Relaxed structures from a DFT study of these cases:
- a Si vacancy with added H near the interface of SiO2 on the polar faces of 4H-SiC
- a Si vacancy near the interface of SiO2 on the polar faces of 4H-SiC

They can include metastable forms and reference structures, such as a clean host or a free molecule. Learned potentials proposed many of the starting structures, and made any amorphous part.

A periodic cell (C91H9O63Si119, charge +1), relaxed in r2SCAN:
282
Lattice="11.0972 0 0 -0.4268 11.089 0 -0.8096 0.6209 25.9901" pbc="T T T"
C 4.062 4.634 0.493
C 4.931 1.634 0.634
C 3.172 7.625 0.615
C 10.851 0.111 0.749
C 7.962 1.04 0.72
C 1.886 2.382 0.745
C 0.972 5.3 0.711
C 6.16 6.862 0.687
C 8.278 9.026 0.69
C 2.318 10.559 0.744
C 10.013 3.05 0.771
C 7.033 3.889 0.763
C 9.184 6.065 0.801
C 0.185 8.288 0.789
C 5.304 9.815 0.77
Si 3.626 2.898 1.216
Si 2.755 5.853 1.151
Si 6.595 2.174 1.33
Si 5.739 5.129 1.276
Si 7.854 7.321 1.336
Si 4.878 8.085 1.315
Si 1.898 8.818 1.326
Si 7.034 10.321 1.252
Si 4.033 11.042 1.345
Si 1.459 0.66 1.361
Si 0.604 3.578 1.365
Si 8.738 4.315 1.373
Si -0.224 6.585 1.418
Si 9.984 9.499 1.359
Si 9.634 1.364 1.478
C 3.62 2.897 3.149
C 2.751 5.842 3.113
C 1.469 0.668 3.246
C 6.596 2.15 3.222
C 0.619 3.608 3.249
C 5.729 5.111 3.182
C 7.877 7.319 3.224
C 4.88 8.071 3.204
C 1.907 8.805 3.22
C 10.002 9.521 3.245
C 7.035 10.311 3.179
C 4.036 11.035 3.229
C 9.603 1.388 3.317
C 8.737 4.355 3.25
C -0.22 6.571 3.275
Si 6.172 0.429 3.844
Si 3.185 1.178 3.839
Si 5.31 3.385 3.823
Si 2.341 4.124 3.802
Si 7.439 5.593 3.837
Si 4.449 6.341 3.804
Si 1.498 7.072 3.833
Si 6.591 8.572 3.819
Si 3.609 9.306 3.848
Si 0.211 1.895 3.904
Si 8.299 2.632 3.874
Si 10.446 4.843 3.875
Si 9.584 7.805 3.87
Si 0.62 10.027 3.862
Si 8.728 10.751 3.881
C 6.172 0.418 5.742
C 3.184 1.173 5.747
C 5.313 3.377 5.73
C 2.344 4.122 5.721
C 7.444 5.596 5.734
C 4.455 6.343 5.717
C 1.495 7.073 5.736
C 6.591 8.566 5.728
C 0.202 1.897 5.784
C 8.299 2.632 5.761
C 10.444 4.85 5.76
C 9.589 7.809 5.758
C 3.611 9.303 5.752
C 0.623 10.031 5.762
C 8.729 10.756 5.767
Si 5.73 5.107 6.336
Si 7.869 7.33 6.34
Si 1.484 0.67 6.391
Si 9.581 1.397 6.375
Si 6.588 2.138 6.365
Si 3.613 2.89 6.372
Si 0.641 3.628 6.368
Si 8.729 4.362 6.36
Si 2.764 5.839 6.359
Si -0.215 6.579 6.357
Si 4.887 8.065 6.356
Si 1.909 8.801 6.368
Si 10.013 9.534 6.386
Si 7.021 10.282 6.38
Si 4.038 11.03 6.374
C 8.731 4.363 8.246
C 5.723 5.101 8.224
C -0.209 6.585 8.243
C 7.872 7.341 8.221
C 1.482 0.672 8.287
C 9.581 1.397 8.255
C 6.583 2.128 8.257
C 3.614 2.885 8.28
C 0.645 3.629 8.254
C 2.759 5.832 8.262
C 4.891 8.069 8.289
C 1.906 8.806 8.263
C 10.014 9.539 8.278
C 7.022 10.287 8.273
C 4.036 11.027 8.272
Si 10.041 3.112 8.847
Si 6.994 3.86 8.828
Si 9.163 6.119 8.818
Si 7.88 0.923 8.912
Si 4.884 1.655 8.935
Si 1.91 2.402 8.92
Si 4.033 4.605 8.907
Si 1.052 5.346 8.901
Si 6.18 6.814 8.856
Si 3.174 7.557 8.886
Si 0.202 8.305 8.892
Si 8.299 9.053 8.895
Si 5.319 9.808 8.913
Si 2.337 10.528 8.909
Si -0.661 11.272 8.904
C 10.053 3.105 10.716
C 6.987 3.843 10.685
C 9.166 6.127 10.674
C 6.334 6.657 10.714
C 7.888 0.935 10.829
C 1.907 2.412 10.832
C 4.032 4.603 10.825
C 1.043 5.342 10.816
C 2.973 7.498 10.755
C 0.198 8.3 10.79
C 8.302 9.057 10.799
C 5.335 9.869 10.79
C 2.332 10.534 10.806
C -0.667 11.285 10.801
C 4.877 1.658 10.872
Si 8.729 4.362 11.112
H 5.107 8.865 11.153
Si 1.471 0.683 11.421
Si 5.745 5.07 11.435
Si -0.247 6.574 11.418
Si 7.894 7.335 11.44
Si 10.017 9.565 11.412
Si 9.588 1.437 11.465
Si 6.599 2.157 11.468
Si 3.596 2.895 11.513
Si 0.604 3.616 11.471
Si 2.772 5.818 11.498
Si 1.902 8.839 11.464
Si 7.025 10.298 11.46
Si 4.022 11.009 11.494
C 8.733 4.348 12.838
C 1.474 0.682 13.277
C 5.812 5.076 13.3
C -0.283 6.54 13.313
C 7.904 7.279 13.321
C 1.874 8.804 13.321
C 10.016 9.566 13.276
C 9.584 1.459 13.441
C 6.619 2.175 13.394
C 0.562 3.629 13.42
C 2.779 5.855 13.38
C 7.021 10.281 13.35
C 4.016 10.983 13.415
C 3.579 2.921 13.476
C 4.915 8.051 13.743
Si 7.634 5.441 13.826
Si 8.354 2.882 13.897
Si 10.194 4.796 13.867
Si 1.423 7.074 13.921
Si 9.607 7.826 13.879
Si 0.611 10.057 13.911
Si 6.165 0.427 13.991
Si 3.159 1.15 13.981
Si 0.226 1.877 14.014
Si 5.345 3.399 13.992
Si 4.541 6.274 13.977
Si 6.685 8.54 14.033
Si 8.732 10.787 13.953
Si 2.241 4.191 14.071
Si 3.533 9.243 14.089
C 8.72 4.409 15.163
H 1.268 7.14 15.368
O 9.583 7.969 15.506
O 6.051 0.436 15.602
O 2.956 1.027 15.61
O 5.516 3.576 15.622
O 4.752 6.081 15.601
O 0.656 10.225 15.552
O 8.767 10.541 15.584
O 0.438 1.672 15.671
O 1.984 4.477 15.68
O 7.047 8.582 15.654
O 3.253 8.984 15.706
H 8.701 4.447 16.249
Si 8.543 9.035 16.179
Si 1.532 0.551 16.252
Si 5.173 4.847 16.572
H 10.4 1.776 17.113
Si 2.391 5.11 17.132
O 2.449 6.728 17.123
Si 6.216 0.76 17.169
Si 3.058 8.237 17.158
O 7.447 1.794 17.319
O 3.859 4.507 17.445
O 6.266 5.235 17.686
O 8.807 8.982 17.743
O 4.882 1.474 17.763
O 4.541 8.184 17.781
O 1.234 11.493 17.846
O 6.074 10.417 17.884
O 10.009 1.527 17.961
O 2.064 9.077 18.116
O 1.481 4.558 18.346
Si 8.603 2.16 18.394
O 8.727 3.782 18.519
Si 5.577 9.067 18.642
O 8.953 6.49 18.707
Si 8.402 7.997 18.961
O 6.788 8.071 19.027
Si 1.465 10.318 18.973
Si 4.547 2.207 19.178
O 2.982 2.581 19.31
Si 5.884 5.025 19.293
O 5.476 3.476 19.471
Si 8.709 5.083 19.491
Si 1.87 3.685 19.676
H 4.838 5.937 19.746
O 0.041 10.029 19.662
O 8.148 1.457 19.78
O 4.842 9.531 19.988
O 0.517 2.98 20.22
O 7.238 5.23 20.154
O 2.495 10.653 20.197
O 4.968 1.136 20.302
O 9.033 8.591 20.31
O 9.812 4.878 20.645
Si 4.052 10.742 20.687
Si 10.078 9.704 20.838
O 2.424 4.649 20.885
Si 8.655 1.177 21.285
Si -0.525 3.606 21.308
O 9.243 11.001 21.325
O 9.496 2.493 21.736
O 1.05 6.708 21.75
O -0.229 9.043 22.088
O 7.337 0.932 22.212
Si 1.643 5.256 22.177
O 4.519 10.645 22.236
O 0.401 4.229 22.508
Si 0.193 7.646 22.754
Si 5.616 11.517 23.069
O 9.962 6.804 23.194
O 2.529 5.522 23.507
O 5.213 1.566 23.827
O 1.14 7.917 24.048
O 8.829 4.464 24.089
O 4.107 3.702 24.213
O 9.768 2.035 24.308
O 5.085 5.989 24.303
O 3.938 8.181 24.258
O 6.682 8.245 24.267
O 2.392 10.118 24.323
O 8.71 10.375 24.322
O 6.16 10.655 24.312
O -0.001 11.234 24.321
O 2.614 1.589 24.357
Si 9.589 5.88 24.457
Si 3.681 5.18 24.594
Si 4.069 2.207 24.738
Si 5.324 7.513 24.805
Si 2.444 8.562 24.753
Si 7.319 9.669 24.824
Si 1.499 11.319 24.888
Si 9.633 11.626 24.872
Si 8.797 3.124 25.03
O 7.445 2.142 25.314
O -0.096 5.664 25.275
O 8.55 6.768 25.346
H 0.994 3.015 25.639
H 6.255 4.499 25.659
H -0.643 8.862 25.684
H 4.461 10.448 25.667

A periodic cell (C91H9O63Si119, charge +1), relaxed in r2SCAN:
282
Lattice="11.0972 0 0 -0.4268 11.089 0 -0.8096 0.6209 25.9901" pbc="T T T"
C 4.061 4.631 0.494
C 4.929 1.631 0.636
C 3.171 7.621 0.616
C 10.85 0.106 0.749
C 7.96 1.036 0.721
C 1.885 2.378 0.745
C 0.97 5.296 0.712
C 6.158 6.858 0.687
C 8.276 9.021 0.69
C 2.316 10.555 0.744
C 10.012 3.045 0.771
C 7.032 3.884 0.764
C 9.183 6.06 0.801
C 0.183 8.284 0.789
C 5.302 9.811 0.77
Si 3.624 2.895 1.217
Si 2.753 5.849 1.152
Si 6.594 2.169 1.33
Si 5.737 5.125 1.277
Si 7.852 7.317 1.337
Si 4.877 8.08 1.315
Si 1.896 8.814 1.325
Si 7.033 10.316 1.252
Si 4.031 11.039 1.345
Si 1.458 0.656 1.361
Si 0.603 3.574 1.366
Si 8.737 4.311 1.374
Si -0.226 6.581 1.419
Si 9.982 9.495 1.359
Si 9.632 1.359 1.478
C 3.619 2.893 3.15
C 2.751 5.838 3.114
C 1.468 0.664 3.246
C 6.595 2.145 3.222
C 0.618 3.604 3.249
C 8.736 4.35 3.25
C 5.729 5.105 3.183
C 7.876 7.313 3.224
C 4.879 8.066 3.204
C 1.905 8.801 3.219
C 10 9.516 3.245
C 7.034 10.305 3.18
C 4.034 11.031 3.229
C 9.601 1.382 3.318
C -0.221 6.566 3.275
Si 6.171 0.424 3.843
Si 3.183 1.174 3.838
Si 5.309 3.38 3.824
Si 2.34 4.12 3.803
Si 7.439 5.588 3.838
Si 4.449 6.336 3.806
Si 1.497 7.067 3.833
Si 6.591 8.566 3.82
Si 3.607 9.301 3.846
Si 0.209 1.891 3.905
Si 8.298 2.627 3.874
Si 10.445 4.838 3.876
Si 9.583 7.8 3.871
Si 0.618 10.023 3.861
Si 8.726 10.746 3.881
C 6.17 0.41 5.743
C 3.183 1.168 5.748
C 5.314 3.372 5.729
C 2.343 4.118 5.721
C 7.445 5.589 5.734
C 4.457 6.337 5.72
C 1.496 7.069 5.735
C 6.591 8.557 5.73
C 3.61 9.297 5.748
C 0.201 1.893 5.785
C 8.298 2.626 5.761
C 10.445 4.845 5.76
C 9.589 7.803 5.757
C 0.62 10.028 5.761
C 8.726 10.75 5.769
Si 5.734 5.099 6.343
Si 7.872 7.319 6.346
Si 1.481 0.665 6.391
Si 9.579 1.391 6.376
Si 6.587 2.131 6.365
Si 3.614 2.887 6.372
Si 0.64 3.623 6.369
Si 8.73 4.355 6.362
Si 2.765 5.835 6.358
Si -0.214 6.574 6.357
Si 4.885 8.061 6.355
Si 1.906 8.797 6.364
Si 10.011 9.527 6.386
Si 7.018 10.271 6.378
Si 4.036 11.021 6.37
C 8.735 4.354 8.246
C 5.732 5.098 8.225
C -0.207 6.58 8.241
C 7.872 7.327 8.222
C 1.479 0.67 8.288
C 9.578 1.389 8.255
C 6.583 2.119 8.255
C 3.615 2.882 8.279
C 0.645 3.625 8.254
C 2.762 5.83 8.261
C 4.893 8.055 8.287
C 1.9 8.807 8.26
C 10.011 9.534 8.279
C 7.021 10.274 8.277
C 4.027 11.022 8.274
Si 10.041 3.104 8.849
Si 6.999 3.849 8.833
Si 9.169 6.11 8.825
Si 7.875 0.912 8.911
Si 4.885 1.65 8.931
Si 1.911 2.401 8.92
Si 4.042 4.604 8.906
Si 1.055 5.344 8.9
Si 6.187 6.806 8.872
Si 3.168 7.562 8.878
Si 0.199 8.3 8.891
Si 8.299 9.037 8.898
Si 5.309 9.794 8.903
Si 2.329 10.526 8.91
Si -0.664 11.266 8.905
C 10.055 3.094 10.714
C 6.994 3.831 10.689
C 9.177 6.117 10.679
C 6.239 6.758 10.737
C 2.957 7.516 10.745
C 7.879 0.917 10.828
C 1.908 2.412 10.832
C 4.05 4.605 10.821
C 1.054 5.344 10.814
C 0.195 8.295 10.789
C 8.302 9.036 10.801
C 5.345 9.994 10.78
C 2.319 10.537 10.808
C -0.667 11.278 10.802
C 4.883 1.652 10.866
Si 8.737 4.353 11.113
H 5.499 7.462 11.12
Si 1.464 0.688 11.424
Si 5.786 5.075 11.4
Si -0.248 6.561 11.411
Si 7.896 7.292 11.409
Si 10.015 9.559 11.414
Si 9.595 1.426 11.468
Si 6.61 2.156 11.464
Si 3.591 2.902 11.515
Si 0.607 3.617 11.47
Si 2.779 5.818 11.491
Si 1.893 8.844 11.469
Si 7.045 10.263 11.493
Si 3.986 11 11.534
C 8.739 4.348 12.838
C 1.474 0.69 13.281
C 5.816 5.092 13.28
C -0.281 6.542 13.31
C 7.9 7.282 13.31
C 1.876 8.812 13.327
C 10.017 9.569 13.277
C 9.586 1.463 13.442
C 6.62 2.183 13.392
C 0.566 3.636 13.419
C 2.785 5.867 13.372
C 7.029 10.29 13.364
C 4.01 11 13.432
C 3.581 2.933 13.473
C 4.912 8.097 13.729
Si 7.637 5.447 13.82
Si 8.355 2.889 13.899
Si 10.195 4.801 13.868
Si 4.55 6.298 13.95
Si 1.422 7.081 13.917
Si 9.602 7.825 13.871
Si 0.609 10.063 13.915
Si 6.167 0.441 13.992
Si 3.154 1.168 13.991
Si 0.226 1.887 14.016
Si 5.349 3.42 13.98
Si 6.685 8.546 14.033
Si 8.739 10.793 13.961
Si 2.244 4.205 14.066
Si 3.531 9.258 14.113
C 8.72 4.414 15.165
H 1.273 7.142 15.365
O 9.584 7.969 15.5
O 6.053 0.443 15.603
O 2.948 1.047 15.617
O 5.515 3.606 15.61
O 4.765 6.119 15.578
O 0.651 10.237 15.556
O 8.774 10.544 15.59
O 0.431 1.683 15.673
O 1.986 4.493 15.674
O 7.051 8.585 15.653
O 3.229 9.017 15.725
Si 8.547 9.034 16.178
Si 1.525 0.562 16.257
H 8.7 4.453 16.252
Si 5.178 4.883 16.554
H 10.396 1.787 17.114
Si 2.392 5.13 17.125
O 2.442 6.747 17.119
Si 6.218 0.764 17.169
Si 3.049 8.256 17.168
O 7.446 1.802 17.321
O 3.865 4.54 17.43
O 6.269 5.265 17.673
O 8.812 8.983 17.742
O 4.88 1.472 17.762
O 4.535 8.196 17.785
O 6.081 10.421 17.88
O 1.229 11.503 17.85
O 10.008 1.537 17.964
O 2.056 9.084 18.138
O 1.486 4.572 18.34
Si 8.6 2.167 18.397
O 8.724 3.79 18.522
Si 5.577 9.077 18.641
O 8.954 6.497 18.708
Si 8.401 8.003 18.962
O 6.787 8.08 19.028
Si 1.461 10.333 18.984
Si 4.55 2.219 19.171
O 2.986 2.598 19.3
Si 5.883 5.04 19.278
O 5.483 3.487 19.444
Si 8.706 5.091 19.493
Si 1.873 3.699 19.671
H 4.833 5.944 19.736
O 0.037 10.049 19.675
O 8.147 1.462 19.782
O 4.841 9.551 19.985
O 7.233 5.242 20.148
O 0.519 2.993 20.213
O 2.494 10.675 20.203
O 4.968 1.157 20.305
O 9.033 8.597 20.31
O 9.808 4.884 20.647
Si 4.053 10.761 20.687
Si 10.073 9.711 20.845
O 2.426 4.659 20.883
Si 8.654 1.184 21.288
Si -0.523 3.613 21.305
O 9.234 11.003 21.336
O 9.502 2.497 21.734
O 1.048 6.714 21.75
O -0.235 9.045 22.094
O 7.337 0.947 22.218
Si 1.644 5.263 22.176
O 4.519 10.658 22.235
O 0.404 4.233 22.505
Si 0.189 7.648 22.757
Si 5.618 11.523 23.072
O 9.96 6.802 23.195
O 2.529 5.528 23.507
O 5.215 1.567 23.838
O 8.828 4.46 24.09
O 1.135 7.917 24.051
O 4.097 3.7 24.212
O 9.768 2.03 24.307
O 5.085 5.984 24.304
O 3.937 8.176 24.259
O 6.68 8.242 24.267
O 2.392 10.114 24.324
O 8.71 10.37 24.323
O 6.161 10.652 24.31
O -0.002 11.23 24.321
O 2.612 1.584 24.358
Si 9.588 5.877 24.458
Si 3.678 5.178 24.595
Si 4.065 2.205 24.741
Si 5.323 7.509 24.806
Si 2.442 8.558 24.754
Si 7.317 9.665 24.824
Si 1.498 11.315 24.888
Si 9.632 11.622 24.871
Si 8.798 3.12 25.03
O 7.446 2.136 25.315
O -0.097 5.66 25.275
O 8.549 6.764 25.346
H 0.994 3.01 25.639
H 6.254 4.494 25.659
H -0.646 8.858 25.684
H 4.46 10.443 25.667

A periodic cell (C91H9O63Si119, charge +2, net moment 1 μB), relaxed in r2SCAN:
282
Lattice="11.0972 0 0 -0.4268 11.089 0 -0.8096 0.6209 25.9901" pbc="T T T"
C 4.062 4.625 0.504
C 4.931 1.626 0.649
C 3.173 7.615 0.624
C 7.965 1.03 0.732
C 0.975 5.291 0.722
C 6.16 6.853 0.697
C 8.279 9.018 0.697
C 10.855 0.102 0.759
C 1.889 2.371 0.759
C 10.018 3.039 0.782
C 7.036 3.878 0.773
C 9.188 6.056 0.81
C 0.187 8.28 0.803
C 5.306 9.807 0.782
C 2.321 10.55 0.757
Si 3.627 2.889 1.226
Si 2.757 5.844 1.158
Si 6.597 2.163 1.336
Si 5.74 5.12 1.279
Si 7.857 7.312 1.337
Si 4.879 8.075 1.32
Si 1.901 8.809 1.335
Si 7.037 10.311 1.257
Si 1.462 0.65 1.372
Si 0.609 3.568 1.373
Si 8.743 4.305 1.375
Si -0.221 6.575 1.425
Si 9.986 9.491 1.366
Si 4.035 11.033 1.355
Si 9.638 1.353 1.486
C 2.754 5.833 3.127
C 6.598 2.137 3.234
C 3.621 2.887 3.167
C 5.732 5.099 3.192
C 7.881 7.309 3.232
C 4.882 8.061 3.217
C 1.911 8.795 3.236
C 7.037 10.3 3.191
C 4.037 11.024 3.245
C 1.472 0.657 3.263
C 9.606 1.375 3.33
C 0.624 3.598 3.262
C 8.741 4.344 3.257
C -0.214 6.561 3.288
C 10.005 9.512 3.26
Si 5.312 3.372 3.825
Si 2.344 4.117 3.815
Si 7.445 5.58 3.83
Si 4.451 6.329 3.807
Si 1.503 7.063 3.844
Si 6.596 8.562 3.819
Si 6.174 0.415 3.852
Si 3.188 1.166 3.852
Si 0.214 1.885 3.913
Si 8.303 2.619 3.876
Si 10.451 4.833 3.878
Si 9.589 7.794 3.871
Si 3.611 9.295 3.858
Si 0.624 10.016 3.875
Si 8.728 10.739 3.891
C 5.315 3.363 5.742
C 2.349 4.121 5.744
C 7.45 5.581 5.737
C 4.46 6.331 5.732
C 6.596 8.552 5.739
C 6.171 0.402 5.758
C 3.189 1.159 5.769
C 0.203 1.888 5.798
C 8.3 2.619 5.766
C 10.449 4.84 5.767
C 1.502 7.066 5.753
C 9.596 7.798 5.769
C 3.615 9.29 5.777
C 0.629 10.018 5.784
C 8.722 10.742 5.787
Si 5.736 5.091 6.314
Si 7.878 7.314 6.316
Si 4.893 8.052 6.348
Si 1.483 0.661 6.402
Si 9.581 1.385 6.38
Si 6.59 2.121 6.364
Si 3.613 2.881 6.38
Si 0.644 3.62 6.376
Si 8.738 4.344 6.353
Si 2.766 5.842 6.385
Si -0.205 6.567 6.36
Si 1.913 8.787 6.399
Si 10.016 9.525 6.393
Si 7.011 10.267 6.398
Si 4.042 11.014 6.399
C 8.74 4.344 8.243
C 5.735 5.077 8.241
C -0.199 6.578 8.246
C 7.893 7.32 8.233
C 1.476 0.669 8.302
C 9.572 1.383 8.263
C 6.581 2.109 8.257
C 3.616 2.88 8.292
C 0.648 3.629 8.266
C 2.772 5.855 8.309
C 4.91 8.037 8.309
C 1.923 8.79 8.306
C 10.013 9.528 8.289
C 6.997 10.261 8.314
C 4.038 11.001 8.313
Si 6.2 6.791 8.693
Si 10.047 3.094 8.85
Si 7.014 3.827 8.813
Si 9.19 6.089 8.803
Si 7.869 0.904 8.915
Si 4.882 1.641 8.941
Si 1.908 2.4 8.926
Si 4.027 4.602 8.907
Si 1.063 5.348 8.914
Si 0.205 8.298 8.905
Si 8.299 9.048 8.891
Si 2.324 10.527 8.931
Si -0.668 11.264 8.909
Si 3.213 7.579 8.975
Si 5.292 9.754 8.978
C 10.055 3.086 10.719
C 7.007 3.822 10.667
C 9.179 6.094 10.656
C 7.845 0.89 10.83
C 1.901 2.429 10.839
C 4.051 4.645 10.817
C 1.079 5.373 10.829
C 0.193 8.3 10.801
C 8.255 9.022 10.789
C 2.295 10.551 10.822
C -0.692 11.275 10.807
C 4.87 1.648 10.876
C 3.307 7.68 10.928
C 5.197 9.662 10.928
Si 8.75 4.332 11.111
H 5.472 7.513 11.219
Si 1.447 0.695 11.431
Si 5.765 4.927 11.416
Si -0.233 6.575 11.418
Si 8.028 7.303 11.412
Si 10.012 9.551 11.416
Si 9.564 1.416 11.472
Si 6.589 2.13 11.473
Si 3.586 2.898 11.523
Si 0.606 3.639 11.475
Si 2.792 5.908 11.49
Si 1.887 8.84 11.456
Si 6.952 10.244 11.465
Si 3.977 11.004 11.514
C 4.71 8.246 11.575
C 8.719 4.349 12.833
C 5.802 5.131 13.23
C 7.839 7.275 13.244
C 4.826 8.128 13.234
C 1.443 0.704 13.282
C -0.316 6.552 13.309
C 1.83 8.831 13.32
C 9.98 9.575 13.279
C 6.985 10.304 13.327
C 9.554 1.465 13.449
C 6.593 2.201 13.395
C 0.541 3.647 13.421
C 2.753 5.885 13.378
C 3.98 11.018 13.421
C 3.558 2.952 13.475
Si 7.621 5.444 13.804
Si 8.332 2.893 13.903
Si 10.174 4.808 13.87
Si 4.514 6.366 13.868
Si 1.389 7.106 13.926
Si 9.568 7.838 13.854
Si 6.587 8.562 13.905
Si 0.58 10.079 13.92
Si 6.131 0.448 13.988
Si 3.126 1.175 13.993
Si 0.196 1.897 14.018
Si 5.317 3.435 13.973
Si 3.507 9.261 14.035
Si 8.688 10.791 13.952
Si 2.215 4.224 14.071
C 8.687 4.435 15.16
H 1.212 7.173 15.368
O 4.831 6.27 15.483
O 9.426 7.926 15.469
O 6.89 8.554 15.536
O 6.04 0.448 15.592
O 2.92 1.061 15.616
O 5.515 3.73 15.572
O 3.346 8.951 15.64
O 0.63 10.249 15.559
O 8.661 10.505 15.57
O 0.4 1.697 15.67
O 1.943 4.521 15.671
Si 8.377 8.997 16.131
H 8.656 4.483 16.245
Si 1.494 0.583 16.261
Si 5.184 5.03 16.5
Si 2.37 5.186 17.108
O 2.407 6.802 17.071
Si 3.073 8.284 17.124
Si 6.211 0.741 17.167
H 10.396 1.823 17.152
O 7.428 1.788 17.316
O 3.871 4.659 17.353
O 6.266 5.378 17.634
O 8.66 8.939 17.686
O 4.86 1.426 17.75
O 4.533 8.182 17.789
O 6.086 10.386 17.85
O 1.617 0.462 17.852
O 9.984 1.529 17.974
O 2.099 9.174 18.052
O 1.497 4.628 18.339
Si 8.575 2.165 18.401
O 8.699 3.789 18.501
O 8.929 6.489 18.696
Si 5.559 9.073 18.658
Si 8.352 7.984 18.957
Si 1.463 10.364 18.96
Si 4.548 2.234 19.131
O 6.741 8.063 19.094
O 2.991 2.645 19.24
Si 5.874 5.069 19.232
O 5.499 3.503 19.313
Si 8.688 5.083 19.484
O 0.05 10.019 19.642
Si 1.88 3.731 19.657
H 4.804 5.934 19.717
O 8.121 1.468 19.788
O 4.811 9.6 19.968
O 7.21 5.241 20.127
O 0.525 3.018 20.185
O 2.481 10.719 20.185
O 4.95 1.212 20.307
O 9.033 8.604 20.264
O 9.789 4.874 20.637
Si 4.037 10.811 20.683
Si 10.078 9.703 20.816
O 2.44 4.665 20.884
Si 8.658 1.178 21.283
Si -0.52 3.613 21.29
O 9.242 10.999 21.303
O 9.521 2.484 21.723
O 1.054 6.714 21.75
O -0.244 9.035 22.072
O 7.349 0.942 22.227
Si 1.649 5.263 22.176
O 4.512 10.691 22.226
O 0.406 4.233 22.491
Si 0.19 7.648 22.752
Si 5.623 11.527 23.077
O 9.967 6.797 23.2
O 2.527 5.524 23.514
O 5.229 1.569 23.857
O 1.134 7.927 24.048
O 8.835 4.457 24.102
O 4.095 3.695 24.222
O 9.776 2.026 24.314
O 5.086 5.977 24.316
O 3.939 8.17 24.267
O 6.686 8.232 24.279
O 2.405 10.114 24.339
O 8.711 10.368 24.331
O 6.157 10.638 24.307
O 0.003 11.219 24.334
O 2.616 1.58 24.37
Si 9.597 5.874 24.465
Si 3.677 5.174 24.6
Si 4.069 2.201 24.75
Si 5.325 7.503 24.811
Si 2.444 8.555 24.756
Si 7.319 9.66 24.826
Si 1.503 11.31 24.898
Si 9.637 11.617 24.878
Si 8.806 3.114 25.038
O 7.457 2.127 25.327
O -0.087 5.653 25.285
O 8.563 6.765 25.356
H 0.999 3.001 25.653
H 6.256 4.486 25.668
H -0.639 8.854 25.698
H 4.462 10.44 25.679
